Relaxed structures: Pm-3m KMgF3(110) on Pnma Sr3GeO(100)

3 cells of KMgF3(110) on 1 of Sr3GeO(100), with [1-11] along [001]; the film is strained by +4.2% and +4.1% in the plane and −2.3% along its normal. The learned potential PET-MAD placed the film on the substrate, for up to three pairs of terminations. DFT then relaxed up to 6 Å on each side of the interface, with the rest of the substrate held and the rest of the film rigid, and the same atoms of each slab alone.

The interface (63 F, 14 Ge, 21 K, 21 Mg, 14 O and 42 Sr atoms), relaxed in r2SCAN+rVV10:
175
Lattice="7.1282 0 0 0 10.0686 0 0 0 57.6" pbc="T T F"
Sr 1.279 0.061 6.701
Sr 1.278 4.978 6.699
Sr 3.939 2.519 7.776
O 3.374 0.057 7.997
O 3.373 4.974 7.994
Sr 3.493 7.553 8.029
Ge 0.22 7.553 8.119
Ge 0.11 2.516 8.226
Sr 5.58 5.208 9.45
Sr 5.577 9.895 9.451
Sr 2.047 0.258 10.063
Sr 2.046 4.777 10.061
Ge 3.642 7.553 11.414
Sr 6.74 2.518 11.543
Sr 0.336 7.552 11.524
O 7.118 0.014 11.552
O 7.119 5.019 11.55
Ge 3.582 2.519 11.726
Sr 5.174 5.329 13.147
Sr 5.174 9.774 13.147
Sr 1.61 0.295 13.489
Sr 1.61 4.74 13.489
Ge 7.101 7.551 14.98
O 3.564 0 15.098
Sr 3.969 2.517 15.053
O 3.564 5.034 15.098
Sr 3.159 7.551 15.143
Ge 0.027 2.517 15.215
Sr 5.518 5.329 16.706
Sr 5.518 9.774 16.706
Sr 1.954 0.295 17.048
Sr 1.954 4.74 17.048
Ge 3.591 7.551 18.539
Sr 6.723 2.517 18.611
O 0 0 18.656
O 0 5.034 18.656
Sr 0.405 7.551 18.701
Ge 3.537 2.517 18.773
Sr 5.174 5.329 20.264
Sr 5.174 9.774 20.264
Sr 1.61 0.295 20.606
Sr 1.61 4.74 20.606
Ge 7.101 7.551 22.097
O 3.564 0 22.214
Sr 3.969 2.517 22.169
O 3.564 5.034 22.214
Ge 0.027 2.517 22.331
Sr 3.159 7.551 22.259
Sr 5.518 5.329 23.822
Sr 5.518 9.774 23.822
Sr 1.954 0.295 24.164
Sr 1.954 4.74 24.164
Ge 3.556 7.577 25.615
Sr 6.793 2.509 25.768
O 7.118 5.006 25.758
Sr 0.379 7.517 25.819
O 0.024 10.052 25.793
Ge 3.509 2.487 25.91
Sr 5.006 5.233 27.206
Sr 5.091 9.848 27.273
Sr 1.59 0.181 27.842
Sr 1.498 4.755 27.957
Ge 7 7.323 29.087
O 3.623 5.074 29.191
O 3.754 9.998 29.279
Sr 3.201 7.575 29.434
Sr 3.631 2.4 29.453
Ge 6.955 2.422 29.459
Sr 5.485 5.004 30.564
Sr 5.98 9.647 30.627
F 4.029 8.07 31.797
F 3.919 3.17 31.875
F 1.261 9.806 31.96
K 3.6 0.546 32.942
K 1.573 7.456 32.941
F 4.103 5.586 33.141
F 6.115 9.151 33.239
Mg 0.427 0.671 33.331
K 6.368 3.774 33.344
Mg 2.847 3.898 33.26
Mg 5.059 7.398 33.26
F 1.592 2.319 33.447
F 1.589 4.9 34.428
F 6.352 6.526 34.493
F 6.288 1.483 34.577
F 3.86 8.124 34.603
F 3.972 3.163 34.673
F 1.518 9.838 34.687
Mg 0.406 5.666 35.91
F 3.938 0.589 35.978
Mg 5.123 2.253 35.989
F 6.363 3.966 35.966
K 3.951 5.645 35.966
F 1.556 7.315 35.992
Mg 2.739 8.982 35.989
K 6.301 8.995 35.974
K 1.605 2.267 36.05
F 6.336 1.424 37.333
F 1.605 4.781 37.285
F 6.313 6.471 37.305
F 3.95 8.14 37.344
F 3.968 3.099 37.373
F 1.582 9.82 37.378
Mg 0.385 0.596 38.718
K 3.949 0.596 38.718
F 1.573 2.274 38.718
Mg 2.761 3.952 38.718
K 6.325 3.952 38.718
F 3.949 5.63 38.718
K 1.573 7.308 38.718
Mg 5.137 7.308 38.718
F 6.325 8.986 38.718
F 6.325 1.435 40.082
F 3.949 3.113 40.082
F 1.573 4.791 40.082
F 6.325 6.469 40.082
F 3.949 8.147 40.082
F 1.573 9.825 40.082
F 3.949 0.596 41.446
K 1.573 2.274 41.446
Mg 5.137 2.274 41.446
F 6.325 3.952 41.446
Mg 0.385 5.63 41.446
K 3.949 5.63 41.446
F 1.573 7.308 41.446
Mg 2.761 8.986 41.446
K 6.325 8.986 41.446
F 6.325 1.435 42.81
F 3.949 3.113 42.81
F 1.573 4.791 42.81
F 6.325 6.469 42.81
F 3.949 8.147 42.81
F 1.573 9.825 42.81
Mg 0.385 0.596 44.174
K 3.949 0.596 44.174
F 1.573 2.274 44.174
Mg 2.761 3.952 44.174
K 6.325 3.952 44.174
F 3.949 5.63 44.174
K 1.573 7.308 44.174
Mg 5.137 7.308 44.174
F 6.325 8.986 44.174
F 6.325 1.435 45.538
F 3.949 3.113 45.538
F 1.573 4.791 45.538
F 6.325 6.469 45.538
F 3.949 8.147 45.538
F 1.573 9.825 45.538
F 3.961 0.589 46.923
K 1.536 2.302 46.886
Mg 5.125 2.283 46.93
F 6.337 3.945 46.923
Mg 0.373 5.64 46.93
K 3.912 5.658 46.886
F 1.584 7.301 46.923
Mg 2.749 8.996 46.93
K 6.288 9.014 46.886
F 3.857 3.177 48.14
F 6.233 6.533 48.14
F 1.481 9.889 48.14
F 6.195 1.529 48.469
F 1.443 4.885 48.469
F 3.819 8.241 48.469
Mg 0.418 0.573 49.551
F 1.414 2.39 49.611
Mg 2.794 3.929 49.551
F 3.79 5.746 49.611
Mg 5.17 7.286 49.551
F 6.166 9.102 49.611
K 3.773 0.721 49.857
K 6.149 4.078 49.857
K 1.397 7.434 49.857
F 3.901 3.148 50.835
F 6.277 6.504 50.835
F 1.525 9.86 50.835

The strained slab of Pm-3m KMgF3(110) alone (63 F, 21 K and 21 Mg atoms), relaxed in r2SCAN+rVV10:
105
Lattice="7.1282 0 0 0 10.0686 0 0 0 32" pbc="T T F"
F 3.891 3.102 6.63
F 6.267 6.458 6.63
F 1.515 9.816 6.629
K 3.748 0.685 7.572
K 6.124 4.042 7.573
K 1.372 7.399 7.571
F 1.399 2.346 7.847
F 3.776 5.702 7.847
F 6.151 9.058 7.846
Mg 0.397 0.537 7.894
Mg 2.773 3.893 7.894
Mg 5.149 7.249 7.894
F 6.154 1.505 8.937
F 1.401 4.862 8.936
F 3.778 8.218 8.936
F 3.812 3.159 9.336
F 6.188 6.515 9.336
F 1.436 9.87 9.335
F 3.94 0.55 10.508
Mg 5.11 2.241 10.501
F 6.317 3.906 10.508
Mg 0.358 5.598 10.5
F 1.565 7.263 10.508
Mg 2.734 8.954 10.5
K 1.53 2.253 10.559
K 3.907 5.609 10.559
K 6.281 8.966 10.559
F 6.351 1.365 11.823
F 1.599 4.721 11.823
F 3.975 8.078 11.823
F 3.98 3.04 11.957
F 6.356 6.396 11.957
F 1.603 9.752 11.957
Mg 0.373 0.552 13.265
K 3.937 0.552 13.265
F 1.561 2.23 13.265
Mg 2.749 3.909 13.265
K 6.313 3.909 13.265
F 3.937 5.587 13.265
K 1.561 7.265 13.265
Mg 5.125 7.265 13.265
F 6.313 8.943 13.265
F 6.313 1.391 14.629
F 3.937 3.069 14.629
F 1.561 4.748 14.629
F 6.313 6.426 14.629
F 3.937 8.104 14.629
F 1.561 9.782 14.629
F 3.937 0.552 15.993
K 1.561 2.23 15.993
Mg 5.125 2.23 15.993
F 6.313 3.909 15.993
Mg 0.373 5.587 15.993
K 3.937 5.587 15.993
F 1.561 7.265 15.993
Mg 2.749 8.943 15.993
K 6.313 8.943 15.993
F 6.313 1.391 17.357
F 3.937 3.069 17.357
F 1.561 4.748 17.357
F 6.313 6.426 17.357
F 3.937 8.104 17.357
F 1.561 9.782 17.357
Mg 0.373 0.552 18.721
K 3.937 0.552 18.721
F 1.561 2.23 18.721
Mg 2.749 3.909 18.721
K 6.313 3.909 18.721
F 3.937 5.587 18.721
K 1.561 7.265 18.721
Mg 5.125 7.265 18.721
F 6.313 8.943 18.721
F 6.313 1.391 20.085
F 3.937 3.069 20.085
F 1.561 4.748 20.085
F 6.313 6.426 20.085
F 3.937 8.104 20.085
F 1.561 9.782 20.085
K 1.524 2.259 21.433
K 3.9 5.615 21.433
K 6.276 8.971 21.433
F 3.949 0.545 21.471
Mg 5.113 2.24 21.477
F 6.325 3.901 21.471
Mg 0.361 5.596 21.477
F 1.573 7.258 21.471
Mg 2.737 8.953 21.477
F 3.845 3.134 22.687
F 6.221 6.49 22.687
F 1.469 9.846 22.687
F 6.183 1.486 23.017
F 1.431 4.842 23.017
F 3.807 8.198 23.017
Mg 0.406 0.53 24.098
Mg 2.782 3.886 24.098
Mg 5.158 7.242 24.098
F 1.402 2.347 24.159
F 3.778 5.703 24.159
F 6.154 9.059 24.159
K 3.761 0.678 24.404
K 6.137 4.034 24.404
K 1.385 7.39 24.404
F 3.889 3.104 25.382
F 6.265 6.46 25.382
F 1.513 9.817 25.382

The interface (63 F, 14 Ge, 21 K, 21 Mg, 14 O and 42 Sr atoms), relaxed in r2SCAN+rVV10:
175
Lattice="7.1282 0 0 0 10.0686 0 0 0 60.48" pbc="T T F"
Sr 6.179 5.039 7.92
Sr 1.11 0.029 7.977
Sr 3.781 2.507 9.137
Sr 3.358 7.479 9.116
O 4.014 5.009 9.153
O 3.233 10.053 9.226
Ge 0.103 7.492 9.442
Ge 0.01 2.479 9.47
Sr 5.468 9.826 10.736
Sr 1.79 4.812 10.983
Sr 5.325 5.294 11.15
Sr 1.973 0.207 11.313
Ge 3.589 7.576 12.722
Sr 6.764 2.494 12.787
O 7.096 10.065 12.842
Ge 3.527 2.583 12.908
O 0.009 5.019 12.851
Sr 0.384 7.553 12.853
Sr 5.174 5.329 14.43
Sr 5.174 9.774 14.43
Sr 1.61 0.295 14.772
Sr 1.61 4.74 14.772
Sr 3.969 2.517 16.335
Ge 7.101 7.551 16.263
O 3.564 0 16.38
O 3.564 5.034 16.38
Sr 3.159 7.551 16.425
Ge 0.027 2.517 16.497
Sr 5.518 5.329 17.988
Sr 5.518 9.774 17.988
Sr 1.954 0.295 18.33
Sr 1.954 4.74 18.33
Ge 3.591 7.551 19.821
O 0 0 19.938
Sr 6.723 2.517 19.893
O 0 5.034 19.938
Sr 0.405 7.551 19.983
Ge 3.537 2.517 20.056
Sr 5.174 5.329 21.547
Sr 5.174 9.774 21.547
Sr 1.61 0.295 21.888
Sr 1.61 4.74 21.888
Ge 7.101 7.551 23.379
O 3.564 0 23.497
Sr 3.969 2.517 23.452
O 3.564 5.034 23.497
Sr 3.159 7.551 23.542
Ge 0.027 2.517 23.614
Sr 5.518 5.329 25.105
Sr 5.518 9.774 25.105
Sr 1.954 0.295 25.447
Sr 1.954 4.74 25.447
O 0.031 0.004 27.02
Sr 6.764 2.521 26.988
O 0.004 5.014 27.032
Ge 3.607 7.479 27.012
Ge 3.563 2.491 27.126
Sr 0.331 7.549 27.12
Sr 5.113 9.954 28.495
Sr 1.822 4.73 28.744
Sr 5.34 5.142 29.02
Sr 1.665 0.237 29.131
Ge 0.106 7.451 30.402
Sr 3.307 7.533 30.522
O 3.797 10.035 30.5
Ge 7.008 2.479 30.559
O 3.282 5.024 30.588
Sr 3.739 2.544 30.915
Sr 5.856 9.805 31.763
Sr 1.208 4.874 32.084
F 2.904 3.178 33.182
F 4.47 9.2 33.68
F 6.715 5.559 33.846
K 2.067 9.929 34.51
K 4.443 6.646 34.628
K 6.6 3.2 34.83
Mg 3.111 3.262 35.025
F 1.991 4.997 34.956
Mg 0.64 6.614 35.02
F 4.296 1.586 35.105
F 6.691 8.343 35.063
Mg 5.409 9.926 35.145
F 4.391 4.174 36.15
F 1.988 7.512 36.141
F 6.71 0.791 36.209
F 1.851 2.42 36.219
F 4.294 9.123 36.444
F 6.724 5.852 36.482
Mg 0.704 1.556 37.642
K 4.239 1.544 37.748
F 6.632 3.235 37.664
K 1.88 4.938 37.684
Mg 5.454 4.934 37.676
F 4.227 6.572 37.689
Mg 3.047 8.257 37.664
K 6.637 8.266 37.735
F 1.874 9.954 37.677
F 6.604 0.705 39.008
F 1.882 2.396 39.021
F 4.222 4.039 38.991
F 1.827 7.402 38.995
F 6.588 5.721 39.115
F 4.214 9.085 39.093
F 4.247 1.553 40.422
Mg 3.059 3.231 40.422
K 6.623 3.231 40.422
F 1.871 4.909 40.422
Mg 0.683 6.587 40.422
K 4.247 6.587 40.422
F 6.623 8.265 40.422
K 1.871 9.943 40.422
Mg 5.435 9.943 40.422
F 6.623 0.714 41.786
F 1.871 2.392 41.786
F 4.247 4.07 41.786
F 6.623 5.748 41.786
F 1.871 7.426 41.786
F 4.247 9.104 41.786
Mg 0.683 1.553 43.15
K 4.247 1.553 43.15
F 6.623 3.231 43.15
K 1.871 4.909 43.15
Mg 5.435 4.909 43.15
F 4.247 6.587 43.15
Mg 3.059 8.265 43.15
K 6.623 8.265 43.15
F 1.871 9.943 43.15
F 6.623 0.714 44.514
F 1.871 2.392 44.514
F 4.247 4.07 44.514
F 6.623 5.748 44.514
F 1.871 7.426 44.514
F 4.247 9.104 44.514
F 4.247 1.553 45.878
Mg 3.059 3.231 45.878
K 6.623 3.231 45.878
F 1.871 4.909 45.878
Mg 0.683 6.587 45.878
K 4.247 6.587 45.878
F 6.623 8.265 45.878
K 1.871 9.943 45.878
Mg 5.435 9.943 45.878
F 6.623 0.714 47.242
F 1.871 2.392 47.242
F 4.247 4.07 47.242
F 6.623 5.748 47.242
F 1.871 7.426 47.242
F 4.247 9.104 47.242
Mg 0.695 1.562 48.634
K 4.284 1.581 48.59
F 6.611 3.224 48.628
K 1.908 4.937 48.59
Mg 5.447 4.918 48.634
F 4.235 6.58 48.628
Mg 3.071 8.275 48.634
K 6.66 8.293 48.59
F 1.859 9.936 48.628
F 1.963 2.456 49.844
F 6.715 5.812 49.844
F 4.339 9.168 49.844
F 6.753 0.808 50.173
F 4.377 4.164 50.173
F 2.001 7.52 50.173
F 4.406 1.669 51.315
Mg 3.026 3.208 51.255
F 2.03 5.025 51.315
Mg 0.65 6.564 51.255
F 6.782 8.381 51.315
Mg 5.402 9.921 51.255
K 2.047 0 51.561
K 6.799 3.356 51.561
K 4.423 6.713 51.561
F 1.919 2.426 52.539
F 6.671 5.783 52.539
F 4.295 9.139 52.539
